Relaxed structures: R-3m BaSiF6(11-20) on R-3m RbLuSe2(10-14)

4 cells of BaSiF6(11-20) on 3 of RbLuSe2(10-14), with [1-10-4] along [3-2-1-1]; the film is strained by −0.1% and −0.5% in the plane and +0.4% along its normal. The learned potential PET-MAD placed the film on the substrate, for up to three pairs of terminations. DFT then relaxed up to 6 Å on each side of the interface, with the rest of the substrate held and the rest of the film rigid, and the same atoms of each slab alone.

The strained slab of R-3m BaSiF6(11-20) alone (24 Ba, 144 F and 24 Si atoms), relaxed in r2SCAN+rVV10:
192
Lattice="4.111 9.2073 0 -12.3329 0 0 0 0 33.6" pbc="T T F"
F -3.445 2.092 6.654
F -0.577 2.275 6.658
F 0.671 4.395 6.655
F -8.8 4.58 6.656
F -7.566 6.696 6.653
F -4.676 6.883 6.656
F -3.446 8.997 6.652
F -0.575 9.183 6.658
F -2.631 0.093 7.811
Si -4.065 1.036 7.782
F -5.497 1.981 7.809
F -10.852 2.395 7.807
Si 0.046 3.337 7.78
F -1.386 4.281 7.81
F -6.742 4.697 7.816
Si -8.178 5.639 7.782
F 2.725 6.586 7.796
F -2.631 6.995 7.801
Si -4.063 7.943 7.783
F -5.496 8.886 7.813
Ba -8.174 2.186 7.914
Ba -4.063 4.487 7.915
Ba 0.048 6.789 7.914
Ba -8.174 9.091 7.915
F -4.702 0.028 9.014
F -3.423 2.039 9.014
F -0.595 2.332 9.012
F 0.691 4.34 9.012
F -8.809 4.631 9.017
F -7.531 6.641 9.013
F -4.702 6.935 9.015
F -3.429 8.947 9.02
F -10.918 0.046 10.245
F -9.539 2.025 10.246
F -6.81 2.348 10.246
F -5.43 4.327 10.246
F -2.697 4.649 10.246
F -1.315 6.628 10.247
F 1.412 6.952 10.246
F 2.792 8.93 10.246
F -8.87 0.033 11.435
Si -10.23 1.035 11.44
F 0.744 2.039 11.436
Ba -2.007 2.186 11.4
F -4.759 2.334 11.438
Si -6.119 3.337 11.44
F -7.478 4.341 11.434
Ba -10.23 4.488 11.399
F -0.649 4.636 11.436
Si -2.008 5.639 11.44
F -3.367 6.643 11.438
Ba -6.118 6.79 11.4
F -8.87 6.938 11.437
Si 2.103 7.94 11.441
F 0.745 8.944 11.434
Ba -2.007 9.092 11.4
F -10.93 0.048 12.618
F -9.533 2.022 12.62
F -6.819 2.35 12.618
F -5.421 4.323 12.62
F -2.708 4.652 12.618
F -1.311 6.625 12.62
F 1.403 6.954 12.618
F 2.8 8.927 12.62
F -4.76 0.047 13.82
F -3.362 2.02 13.822
F -0.649 2.349 13.82
F 0.749 4.322 13.822
F -8.871 4.651 13.82
F -7.473 6.624 13.822
F -4.76 6.953 13.82
F -3.362 8.926 13.822
F -2.706 0.014 15.012
Si -4.063 1.035 15.01
F -5.42 2.055 15.008
Ba -8.173 2.187 15.009
F -10.928 2.316 15.012
Si 0.048 3.337 15.01
F -1.309 4.357 15.008
Ba -4.062 4.489 15.009
F -6.817 4.618 15.012
Si -8.174 5.638 15.01
F 2.802 6.659 15.008
Ba 0.049 6.791 15.009
F -2.706 6.92 15.012
Si -4.063 7.94 15.01
F -5.42 8.96 15.008
Ba -8.173 9.093 15.009
F -4.764 0.048 16.197
F -3.366 2.022 16.199
F -0.653 2.35 16.197
F 0.745 4.323 16.199
F -8.875 4.652 16.197
F -7.477 6.625 16.199
F -4.764 6.954 16.197
F -3.366 8.927 16.199
F -10.927 0.047 17.399
F -9.529 2.02 17.401
F -6.816 2.349 17.399
F -5.418 4.322 17.401
F -2.705 4.651 17.399
F -1.307 6.624 17.401
F 1.406 6.953 17.399
F 2.804 8.926 17.401
F -8.872 0.014 18.592
Si -10.23 1.035 18.589
F 0.746 2.055 18.587
Ba -2.006 2.187 18.588
F -4.761 2.316 18.592
Si -6.119 3.337 18.589
F -7.476 4.357 18.587
Ba -10.228 4.489 18.588
F -0.65 4.618 18.592
Si -2.008 5.638 18.589
F -3.365 6.659 18.587
Ba -6.117 6.791 18.588
F -8.872 6.92 18.592
Si 2.103 7.94 18.589
F 0.746 8.96 18.587
Ba -2.006 9.093 18.588
F -10.93 0.048 19.777
F -9.533 2.022 19.778
F -6.819 2.35 19.777
F -5.421 4.323 19.778
F -2.708 4.652 19.777
F -1.311 6.625 19.778
F 1.403 6.954 19.777
F 2.8 8.927 19.778
F -4.76 0.047 20.979
F -3.362 2.02 20.981
F -0.649 2.349 20.979
F 0.749 4.322 20.981
F -8.871 4.651 20.979
F -7.473 6.624 20.981
F -4.76 6.953 20.979
F -3.362 8.926 20.981
F -2.704 0.029 22.174
Si -4.065 1.035 22.158
F -5.423 2.043 22.163
Ba -8.172 2.188 22.211
F -10.926 2.331 22.174
Si 0.046 3.337 22.158
F -1.313 4.345 22.163
Ba -4.061 4.49 22.211
F -6.815 4.633 22.174
Si -8.176 5.639 22.158
F 2.799 6.647 22.163
Ba 0.05 6.791 22.211
F -2.704 6.935 22.174
Si -4.065 7.941 22.158
F -5.423 8.949 22.163
Ba -8.172 9.093 22.211
F -4.756 0.046 23.353
F -3.382 2.026 23.357
F -0.646 2.348 23.353
F 0.729 4.327 23.357
F -8.867 4.65 23.353
F -7.492 6.629 23.357
F -4.756 6.952 23.353
F -3.382 8.931 23.357
F -10.854 0.027 24.61
F -9.578 2.04 24.625
F -6.743 2.329 24.61
F -5.467 4.341 24.625
F -2.632 4.631 24.61
F -1.356 6.643 24.625
F 1.479 6.932 24.61
F 2.755 8.945 24.625
Ba -2.006 2.185 25.707
Ba -10.228 4.487 25.707
Ba -6.117 6.789 25.707
Ba -2.006 9.091 25.707
F -8.795 0.087 25.841
F 0.671 1.977 25.814
F -4.684 2.389 25.841
F -7.551 4.279 25.814
F -0.573 4.691 25.841
F -3.44 6.581 25.814
F -8.795 6.992 25.841
F 0.671 8.883 25.814
Si -10.229 1.032 25.854
Si -6.118 3.334 25.854
Si -2.007 5.636 25.854
Si 2.104 7.938 25.854
F -9.63 2.09 26.991
F -6.739 2.276 26.979
F -5.519 4.391 26.991
F -2.629 4.578 26.979
F -1.409 6.693 26.991
F 1.482 6.88 26.979
F 2.702 8.995 26.991
F -6.739 9.182 26.979
